Relaxed structures: R-3m Bi2GeTe4(0001) on Fd-3m Si(111)

7 cells of Bi2GeTe4(0001) on 9 of Si(111), with [5-4-10] along [10-1]; the film is strained by +0.5% and +0.5% in the plane and +0.1% along its normal. The learned potential PET-MAD placed the film on the substrate, for up to three pairs of terminations. DFT then relaxed up to 6 Å on each side of the interface, with the rest of the substrate held and the rest of the film rigid, and the same atoms of each slab alone.

The interface (28 Bi, 14 Ge, 9 H, 144 Si and 56 Te atoms), relaxed in r2SCAN+rVV10:
251
Lattice="11.5209 0 0 -5.7604 9.9774 0 0 0 64.8" pbc="T T F"
H 0.012 0.006 6.525
H 3.852 0.006 6.525
H 7.692 0.006 6.525
H -1.909 3.332 6.525
H 1.932 3.332 6.525
H 5.772 3.332 6.525
H -3.829 6.657 6.525
H 0.012 6.657 6.525
H 3.852 6.657 6.525
Si 0.009 0.004 8.019
Si 3.849 0.004 8.019
Si 7.689 0.004 8.019
Si -1.911 3.33 8.019
Si 1.929 3.33 8.019
Si 5.769 3.33 8.019
Si -3.832 6.656 8.019
Si 0.009 6.656 8.019
Si 3.849 6.656 8.019
Si 1.928 1.111 8.775
Si 5.768 1.111 8.775
Si 9.608 1.111 8.775
Si 0.008 4.437 8.775
Si 3.848 4.437 8.775
Si 7.688 4.437 8.775
Si -1.912 7.763 8.775
Si 1.928 7.763 8.775
Si 5.768 7.763 8.775
Si 1.929 1.112 11.124
Si 5.77 1.112 11.124
Si 9.61 1.112 11.124
Si 0.009 4.438 11.124
Si 3.85 4.438 11.124
Si 7.69 4.438 11.124
Si -1.911 7.764 11.124
Si 1.929 7.764 11.124
Si 5.77 7.764 11.124
Si 0.01 2.22 11.904
Si 3.85 2.22 11.904
Si 7.69 2.22 11.904
Si -1.91 5.546 11.904
Si 1.93 5.546 11.904
Si 5.77 5.546 11.904
Si -3.831 8.872 11.904
Si 0.01 8.872 11.904
Si 3.85 8.872 11.904
Si 0 2.217 14.25
Si 3.84 2.217 14.25
Si 7.681 2.217 14.25
Si -1.92 5.543 14.25
Si 1.92 5.543 14.25
Si 5.76 5.543 14.25
Si -3.84 8.869 14.25
Si 0 8.869 14.25
Si 3.84 8.869 14.25
Si 0 0 15.034
Si 3.84 0 15.034
Si 7.681 0 15.034
Si -1.92 3.326 15.034
Si 1.92 3.326 15.034
Si 5.76 3.326 15.034
Si -3.84 6.652 15.034
Si 0 6.652 15.034
Si 3.84 6.652 15.034
Si 0 0 17.386
Si 3.84 0 17.386
Si 7.681 0 17.386
Si -1.92 3.326 17.386
Si 1.92 3.326 17.386
Si 5.76 3.326 17.386
Si -3.84 6.652 17.386
Si 0 6.652 17.386
Si 3.84 6.652 17.386
Si 1.92 1.109 18.17
Si 5.76 1.109 18.17
Si 9.601 1.109 18.17
Si 0 4.434 18.17
Si 3.84 4.434 18.17
Si 7.681 4.434 18.17
Si -1.92 7.76 18.17
Si 1.92 7.76 18.17
Si 5.76 7.76 18.17
Si 1.92 1.109 20.522
Si 5.76 1.109 20.522
Si 9.601 1.109 20.522
Si 0 4.434 20.522
Si 3.84 4.434 20.522
Si 7.681 4.434 20.522
Si -1.92 7.76 20.522
Si 1.92 7.76 20.522
Si 5.76 7.76 20.522
Si 0 2.217 21.305
Si 3.84 2.217 21.305
Si 7.681 2.217 21.305
Si -1.92 5.543 21.305
Si 1.92 5.543 21.305
Si 5.76 5.543 21.305
Si -3.84 8.869 21.305
Si 0 8.869 21.305
Si 3.84 8.869 21.305
Si 0 2.217 23.657
Si 3.84 2.217 23.657
Si 7.681 2.217 23.657
Si -1.92 5.543 23.657
Si 1.92 5.543 23.657
Si 5.76 5.543 23.657
Si -3.84 8.869 23.657
Si 0 8.869 23.657
Si 3.84 8.869 23.657
Si 0 0 24.441
Si 3.84 0 24.441
Si 7.681 0 24.441
Si -1.92 3.326 24.441
Si 1.92 3.326 24.441
Si 5.76 3.326 24.441
Si -3.84 6.652 24.441
Si 0 6.652 24.441
Si 3.84 6.652 24.441
Si 0.01 0.035 26.79
Si 1.938 3.336 26.8
Si 5.749 3.308 26.801
Si 9.59 3.341 26.802
Si -0.01 6.633 26.799
Si 7.64 6.646 26.79
Si 3.824 6.665 26.8
Si -1.902 9.948 26.789
Si 1.936 9.974 26.8
Si 1.962 1.115 27.549
Si 5.77 1.082 27.581
Si 9.608 1.129 27.583
Si 0.006 4.418 27.601
Si 7.65 4.433 27.583
Si 3.852 4.453 27.604
Si -1.947 7.72 27.554
Si 1.894 7.759 27.601
Si 5.731 7.8 27.556
Si 1.97 1.069 29.892
Si 5.823 1.107 29.937
Si 9.56 1.168 29.937
Si 7.648 4.371 29.939
Si -2.007 7.732 29.9
Si 5.766 7.841 29.903
Si -0.021 4.397 29.978
Si 3.877 4.441 29.985
Si 1.883 7.785 29.98
Si 0.053 2.154 30.667
Si 3.891 2.198 30.67
Si -1.968 5.502 30.679
Si 1.914 5.538 30.657
Si 5.786 5.633 30.66
Si -0.101 8.843 30.657
Si 3.812 8.924 30.666
Si -3.851 8.882 30.763
Si 7.674 2.214 30.891
Te 5.119 2.575 33.14
Te -2.207 4.174 33.142
Te 2.865 9.738 33.144
Te 0.94 1.242 33.177
Te 6.1 6.746 33.185
Te -1.23 8.47 33.188
Te 1.924 5.495 33.268
Bi 6.096 0.268 35.034
Bi 10.143 1.75 35.026
Bi 2.733 2.993 35.006
Bi 6.838 4.49 35.03
Bi -0.642 6.024 35.021
Bi 3.673 7.449 35.016
Bi -3.819 8.844 35.106
Te 3.53 0.736 37.11
Te 0.242 3.607 37.081
Te 4.399 4.973 37.066
Te -2.984 6.47 37.118
Te 1.149 7.894 37.06
Te 5.26 9.255 37.105
Te 7.691 2.16 37.172
Ge 1.104 1.215 38.769
Ge 5.219 2.64 38.769
Ge -2.187 4.066 38.769
Ge 1.927 5.491 38.769
Ge 6.042 6.916 38.769
Ge -1.364 8.342 38.769
Ge 2.75 9.767 38.769
Te 6.045 0.263 40.417
Te 10.16 1.689 40.417
Te 2.754 3.114 40.417
Te 6.868 4.54 40.417
Te -0.538 5.965 40.417
Te 3.577 7.39 40.417
Te -3.83 8.816 40.417
Bi 3.575 0.741 42.508
Bi 7.689 2.166 42.508
Bi 0.283 3.591 42.508
Bi 4.398 5.017 42.508
Bi -3.009 6.442 42.508
Bi 1.106 7.868 42.508
Bi 5.221 9.293 42.508
Te 1.108 1.214 44.244
Te 5.222 2.639 44.244
Te -2.184 4.065 44.244
Te 1.931 5.49 44.244
Te 6.045 6.915 44.244
Te -1.361 8.341 44.244
Te 2.754 9.766 44.244
Te 6.045 0.262 47.394
Te 10.16 1.688 47.394
Te 2.754 3.113 47.394
Te 6.868 4.538 47.394
Te -0.538 5.964 47.394
Te 3.576 7.389 47.394
Te -3.83 8.814 47.394
Bi 3.575 0.741 49.133
Bi 7.69 2.166 49.133
Bi 0.284 3.591 49.133
Bi 4.398 5.016 49.133
Bi -3.008 6.442 49.133
Bi 1.107 7.867 49.133
Bi 5.221 9.293 49.133
Te 1.108 1.212 51.223
Te 5.223 2.638 51.223
Te -2.183 4.063 51.223
Te 1.931 5.489 51.223
Te 6.046 6.914 51.223
Te -1.36 8.339 51.223
Te 2.754 9.764 51.223
Ge 6.042 0.265 52.871
Ge 10.156 1.69 52.871
Ge 2.75 3.116 52.871
Ge 6.865 4.541 52.871
Ge -0.541 5.966 52.871
Ge 3.573 7.391 52.871
Ge -3.833 8.817 52.871
Te 3.578 0.739 54.508
Te 7.692 2.165 54.508
Te 0.286 3.59 54.508
Te 4.4 5.015 54.508
Te -3.006 6.441 54.508
Te 1.109 7.866 54.508
Te 5.223 9.291 54.508
Bi 1.111 1.218 56.612
Bi 5.225 2.643 56.612
Bi -2.181 4.069 56.612
Bi 1.933 5.494 56.612
Bi 6.048 6.919 56.612
Bi -1.358 8.345 56.612
Bi 2.756 9.77 56.612
Te 6.048 0.266 58.341
Te 10.163 1.691 58.341
Te 2.756 3.116 58.341
Te 6.871 4.542 58.341
Te -0.535 5.967 58.341
Te 3.579 7.392 58.341
Te -3.827 8.818 58.341

The strained slab of R-3m Bi2GeTe4(0001) alone (28 Bi, 14 Ge and 56 Te atoms), relaxed in r2SCAN+rVV10:
98
Lattice="11.5209 0 0 -5.7604 9.9774 0 0 0 38.4" pbc="T T F"
Te 1.107 1.22 6.687
Te 5.22 2.646 6.685
Te -2.185 4.073 6.685
Te 1.929 5.496 6.683
Te 6.042 6.922 6.685
Te -1.362 8.345 6.685
Te 2.752 9.77 6.686
Bi 6.04 0.269 8.415
Bi 10.155 1.695 8.415
Bi 2.75 3.12 8.415
Bi 6.864 4.545 8.415
Bi -0.543 5.97 8.415
Bi 3.571 7.396 8.416
Bi -3.834 8.822 8.416
Te 3.573 0.745 10.514
Te 7.687 2.169 10.517
Te 0.282 3.594 10.514
Te 4.396 5.02 10.514
Te -3.009 6.444 10.513
Te 1.104 7.871 10.515
Te 5.218 9.294 10.514
Ge 1.098 1.218 12.145
Ge 5.213 2.643 12.145
Ge -2.193 4.068 12.145
Ge 1.921 5.494 12.145
Ge 6.036 6.919 12.145
Ge -1.37 8.344 12.145
Ge 2.744 9.77 12.145
Te 6.039 0.266 13.794
Te 10.154 1.692 13.794
Te 2.748 3.117 13.794
Te 6.862 4.542 13.794
Te -0.544 5.968 13.794
Te 3.571 7.393 13.794
Te -3.836 8.818 13.794
Bi 3.569 0.744 15.884
Bi 7.683 2.169 15.884
Bi 0.277 3.594 15.884
Bi 4.392 5.019 15.884
Bi -3.015 6.445 15.884
Bi 1.1 7.87 15.884
Bi 5.215 9.296 15.884
Te 1.102 1.217 17.62
Te 5.216 2.642 17.62
Te -2.19 4.067 17.62
Te 1.925 5.493 17.62
Te 6.039 6.918 17.62
Te -1.367 8.343 17.62
Te 2.748 9.769 17.62
Te 6.039 0.265 20.771
Te 10.154 1.69 20.771
Te 2.748 3.116 20.771
Te 6.862 4.541 20.771
Te -0.544 5.966 20.771
Te 3.57 7.392 20.771
Te -3.836 8.817 20.771
Bi 3.569 0.743 22.509
Bi 7.684 2.168 22.509
Bi 0.278 3.594 22.509
Bi 4.392 5.019 22.509
Bi -3.014 6.444 22.509
Bi 1.101 7.87 22.509
Bi 5.215 9.295 22.509
Te 1.102 1.215 24.599
Te 5.217 2.641 24.599
Te -2.189 4.066 24.599
Te 1.925 5.491 24.599
Te 6.04 6.917 24.599
Te -1.366 8.342 24.599
Te 2.748 9.767 24.599
Ge 6.036 0.268 26.247
Ge 10.15 1.693 26.247
Ge 2.744 3.118 26.247
Ge 6.859 4.543 26.247
Ge -0.547 5.969 26.247
Ge 3.567 7.394 26.247
Ge -3.839 8.82 26.247
Te 3.571 0.742 27.884
Te 7.686 2.167 27.884
Te 0.28 3.593 27.884
Te 4.394 5.018 27.884
Te -3.012 6.444 27.884
Te 1.103 7.869 27.884
Te 5.217 9.294 27.884
Bi 1.105 1.22 29.988
Bi 5.219 2.646 29.988
Bi -2.187 4.071 29.988
Bi 1.927 5.497 29.988
Bi 6.042 6.922 29.988
Bi -1.364 8.347 29.988
Bi 2.75 9.773 29.988
Te 6.042 0.268 31.717
Te 10.157 1.694 31.717
Te 2.75 3.119 31.717
Te 6.865 4.544 31.717
Te -0.541 5.97 31.717
Te 3.573 7.395 31.717
Te -3.833 8.82 31.717
